Relaxed surfaces of Na2ZrO3 (C2/c)

Miller indices refer to the conventional cell with roughly a = 5.9 Å, b = 9.7 Å, c = 5.7 Å, beta = 114.5°. A slab's termination, or an adsorbate's site, needn't be the most stable one. Unless it was free, the lattice is the bulk crystal's, which may come from another functional.

A (131) slab (20 Na, 30 O and 10 Zr atoms), relaxed in r2SCAN:
60
Lattice="7.0311 0 0 2.8141 9.1575 0 0 0 24.309" pbc="T T F"
Na 7.822 6.318 7.42
O 8.69 9.135 7.445
Na 3.572 0.22 7.533
O 7.26 3.744 7.463
Na 5.097 4.871 7.51
Na 3.618 7.957 7.47
O 4.29 2.591 7.62
O 1.416 1.371 7.661
Zr 6.339 1.815 7.848
Zr 2.245 3.275 7.815
O 2.784 5.299 7.836
O 5.764 7.147 7.826
O 2.245 3.487 9.768
Zr 5.765 7.026 9.788
O 3.63 7.503 9.849
Na 8.551 8.563 9.788
Na 1.428 0.762 9.858
O 6.382 1.759 9.869
O 4.893 5.106 9.919
Zr 2.842 5.625 9.94
O 7.823 6.282 9.887
Na 4.235 2.469 9.977
Na 7.007 4.058 9.99
O 6.296 9.092 10.082
O 5.773 7.267 12.015
Zr 3.505 0.09 12.13
Na 2.206 3.131 12.093
Na 4.993 4.702 12.129
O 1.441 0.867 12.154
Zr 6.408 1.644 12.179
O 4.334 2.055 12.159
O 2.848 5.446 12.154
Na 7.734 6.19 12.18
Na 3.49 7.761 12.216
O 8.394 8.837 12.15
O 6.954 3.626 12.294
O 6.432 1.8 14.227
Na 5.721 6.834 14.319
Na 8.493 8.424 14.332
O 4.904 4.61 14.422
Zr 2.855 5.267 14.369
O 7.834 5.787 14.39
O 6.345 9.133 14.44
Na 1.454 0.972 14.451
Na 4.177 2.329 14.521
O 2.066 3.389 14.46
Zr 6.962 3.866 14.521
O 3.451 7.405 14.541
O 6.963 3.746 16.483
O 2.912 5.593 16.473
Zr 3.452 7.617 16.494
Zr 6.388 9.077 16.461
O 1.466 0.364 16.648
O 8.437 8.302 16.689
Na 6.342 1.515 16.776
Na 2.078 2.935 16.839
Na 7.631 6.021 16.799
O 5.467 7.149 16.846
O 4.038 1.758 16.864
Na 4.906 4.574 16.889
